Relaxed structures from a DFT study of these cases:
- an N dangling bond (backed by two Si) with added H near the interface of SiO2 on Si3N4
- an N dangling bond (backed by two Si) near the interface of SiO2 on Si3N4

They can include metastable forms and reference structures, such as a clean host or a free molecule. Learned potentials proposed many of the starting structures, and made any amorphous part.

A periodic cell (H11N81O75Si97, charge +2), relaxed in HSE06:
264
Lattice="11.3 0 0 0 11.3 0 0.0291 0.0511 25.4063" pbc="T T T"
O 8.454 8.802 0.016
O 6.354 10.101 0.194
N 1.85 6.486 0.347
Si 6.912 8.579 0.29
Si 3.248 9.704 0.322
O 9.024 5.882 0.398
O 10.501 10.585 0.351
N 10.751 7.871 0.471
Si 9.675 2.227 0.705
O 5.004 5.913 0.82
N 4.237 8.35 0.86
N 1.7 9.268 0.891
O 11.085 2.967 1.019
Si 1.153 2.036 1.112
Si 6.122 4.776 1.051
N 3.803 11.117 1.117
N 8.292 3.026 1.22
Si 3.496 3.811 1.33
Si 5.525 10.863 1.307
Si 10.055 6.598 1.407
N 6.269 1 1.63
O 2.554 2.542 1.738
N 5.105 3.485 1.724
N 6.7 7.937 1.915
Si 10.645 11.098 1.893
N 9.306 0.868 1.952
Si 7.775 1.553 2.045
N 11.28 5.537 1.988
Si 1.605 6.159 1.962
N 0.636 0.92 2.317
N 2.758 4.961 2.342
N 7.131 5.232 2.389
Si 5.092 8.387 2.416
Si 1.344 9.194 2.581
Si 5.534 2.135 2.721
Si 8.04 3.853 2.702
N 5.23 10.03 2.843
H 10.309 9.033 2.927
N 11.009 9.764 2.886
Si 3.788 11.001 2.905
Si 7.449 6.82 2.981
N 9.2 6.98 2.993
N 1.548 7.553 3.079
N 7.12 2.523 3.383
Si 11.027 4.668 3.41
H 3.874 6.732 3.53
N 2.391 10.204 3.526
N 4.327 1.256 3.65
N 9.502 3.917 3.61
H 9.78 1.419 3.765
N 0.897 3.483 3.797
N 4.582 7.421 3.755
Si 0.734 1.774 3.882
Si 2.439 4.267 3.859
N 10.336 1.632 4.62
Si 9.772 6.703 4.617
N 2.532 5.697 4.722
N 11.27 5.988 4.662
Si 1.454 6.938 4.713
N 7.034 6.883 4.71
N 1.954 1.174 4.931
N 3.453 3.524 5.01
Si 3.545 1.863 5.11
Si 1.895 10.736 5.102
H 7.353 2.191 5.191
Si 9.3 3.237 5.184
Si 5.394 7.071 5.233
N 0.291 10.497 5.633
N 8.893 5.201 5.678
Si 10.222 0.326 5.801
N 8.032 2.411 5.926
N 9.313 7.684 5.948
Si 3.343 4.984 5.987
H 10.85 4.871 6.083
N 4.906 5.614 6.108
Si 7.969 6.577 6.142
N 1.908 7.734 6.183
N 3.08 10.147 6.236
N 8.89 10.655 6.252
N 9.954 4.437 6.388
N 5.172 8.24 6.527
H 5.542 10.638 6.46
N 4.184 1.525 6.676
Si 3.437 8.518 6.756
Si 9.3 9.076 6.91
Si 4.276 11.134 6.989
N 10.683 0.909 7.29
N 2.276 5.209 7.346
Si 0.341 10.704 7.365
Si 7.411 2.43 7.53
Si 5.797 5.22 7.529
N 7.042 6.478 7.53
N 6.047 3.501 7.636
Si 1.863 6.843 7.718
N 7.738 9.137 7.776
Si 7.962 10.882 7.771
N 6.759 0.842 7.933
Si 6.374 8.107 7.886
N 10.77 9.332 7.911
N 1.594 0.305 8.114
Si 4.615 2.543 8.081
N 0.452 3.289 8.051
Si 10.137 3.907 8.19
N 3.226 7.702 8.285
Si 0.483 1.599 8.359
N 8.883 2.779 8.432
Si 1.886 4.107 8.576
N 4.173 10.867 8.707
N 3.155 3.064 8.821
N 4.887 5.502 8.917
N 0.61 7.011 8.895
N 8.889 11.221 9.169
Si 5.617 0.387 9.257
Si 0.242 8.656 9.272
N 10.132 5.029 9.446
Si 2.547 11.03 9.418
Si 4.306 7.019 9.451
N 5.638 8.137 9.471
Si 9.384 1.534 9.562
N 5.027 1.886 9.691
H 5.244 4.978 9.708
N 1.665 9.6 9.822
N 11.079 1.429 9.928
H 9.268 5.076 9.969
N 1.621 4.826 10.118
Si 0.211 5.817 10.148
N 6.463 10.663 10.271
Si 3.497 2.333 10.402
N 2.357 1.034 10.652
Si 8.039 11.228 10.664
N 10.875 8.728 10.841
N 8.412 1.637 10.941
Si 5.87 9.154 10.851
N 3.791 6.519 11.011
H 8.757 7.108 10.982
Si 2.853 5.048 11.322
Si 0.608 0.926 11.355
Si 1.141 9.26 11.434
N 3.61 3.517 11.673
Si 9.925 7.597 11.727
N 11.119 6.303 11.774
O 7.063 8.786 11.909
N 4.464 9.182 11.888
N 0.903 10.727 12.227
N 8.687 10.827 12.213
Si 3.726 7.664 12.304
N 1.995 8.056 12.357
Si 9.045 1.243 12.474
N 10.755 1.657 12.563
O 2.15 5.445 12.734
O 5.552 4.769 12.911
Si 1.096 6.663 12.9
Si 7.435 9.983 12.996
N 6.07 11.09 12.998
Si 4.476 3.568 13.236
N 9.57 8.204 13.281
Si 4.603 10.257 13.297
O 5.343 2.258 13.54
H 10.174 8.982 13.522
O 3.239 11.116 13.46
O 7.981 1.712 13.623
N 4.612 7.079 13.73
Si 1.675 10.778 13.755
Si 6.462 1.183 13.924
Si 5.97 5.989 13.899
O 7.411 6.791 13.866
Si 0.078 1.922 14.122
O 1.105 3.152 14.226
O 0.785 6.934 14.473
Si 8.381 7.966 14.501
O 0.934 0.626 14.563
O 3.539 3.764 14.578
O 1.448 9.464 14.632
N 7.559 9.481 14.636
N 4.842 9.571 14.876
O 10.187 2.101 15.171
Si 4.487 7.947 15.228
O 6.164 5.189 15.301
O 6.364 0.566 15.433
Si 2.201 3.327 15.426
Si 1.484 8.067 15.431
Si 6.271 10.228 15.621
O 3.006 7.678 15.783
O 9.108 7.773 15.923
O 2.394 1.908 16.236
O 5.589 7.414 16.313
O 1.523 4.409 16.471
Si 6.307 5.99 16.699
Si 10.215 1.979 16.779
O 10.497 5.832 16.845
O 0.797 8.282 16.864
O 8.742 1.53 17.188
Si 9.283 6.822 17.221
O 6.147 10.002 17.229
O 0.081 0.981 17.256
O 7.802 6.14 17.305
Si 1.685 0.92 17.371
Si 0.186 4.68 17.396
O 10.549 3.384 17.456
O 1.964 10.597 17.48
O 5.473 5.132 17.741
Si 1.216 9.273 18.094
O 4.688 2.802 18.404
Si 7.97 1.794 18.57
O 7.281 3.259 18.6
O 9.638 7.549 18.64
Si 5.832 10.78 18.626
O 6.835 0.707 18.742
O 2.267 1.59 18.728
Si 5.809 3.921 18.741
O 4.378 0.168 18.775
O 11.101 9.716 18.751
O 0.552 5.046 18.913
Si 3.827 1.648 19.144
O 2.093 8.4 19.178
Si 9.979 8.861 19.547
O 9.042 1.513 19.741
O 8.568 9.591 19.807
O 6.038 9.832 19.933
O 5.745 4.639 20.182
O 3.844 6.576 20.232
Si 0.729 4.958 20.507
Si 2.499 7.471 20.462
O 3.906 2.098 20.694
O 1.825 3.8 20.769
O 1.312 6.433 20.906
Si 7.362 9.845 20.868
Si 4.841 5.613 21.093
O 10.613 8.753 21.058
Si 8.956 0.986 21.263
O 10.655 4.538 21.325
Si 3.132 3.235 21.529
O 7.657 11.321 21.524
O 10.23 0.064 21.642
O 2.858 8.455 21.718
O 3.991 4.54 21.975
O 5.798 6.514 22.02
O 7.258 8.71 22.033
O 8.961 2.394 22.076
Si 10.84 9.96 22.139
O 1.114 10.271 22.41
Si 10.047 3.535 22.475
O 2.672 2.461 22.857
Si 6.826 7.393 22.884
O 11.282 2.668 23.044
Si 2.189 9.202 22.964
O 8.118 6.489 23.302
O 10.139 9.454 23.516
Si 1.408 2.929 23.703
O 9.348 4.305 23.735
O 1.45 4.609 23.795
O 1.274 8.144 23.804
O 3.709 6.533 24.022
O 3.239 9.783 24.085
Si 8.352 5.356 24.439
N 6.153 7.753 24.44
Si 2.567 5.491 24.577
H 9.657 1.687 24.781
O 1.487 1.889 24.966
O 6.935 4.76 25.017
Si 9.98 9.254 25.091
O 3.373 4.221 25.198
Si 4.728 7.153 25.15
Si 1.102 7.989 25.387
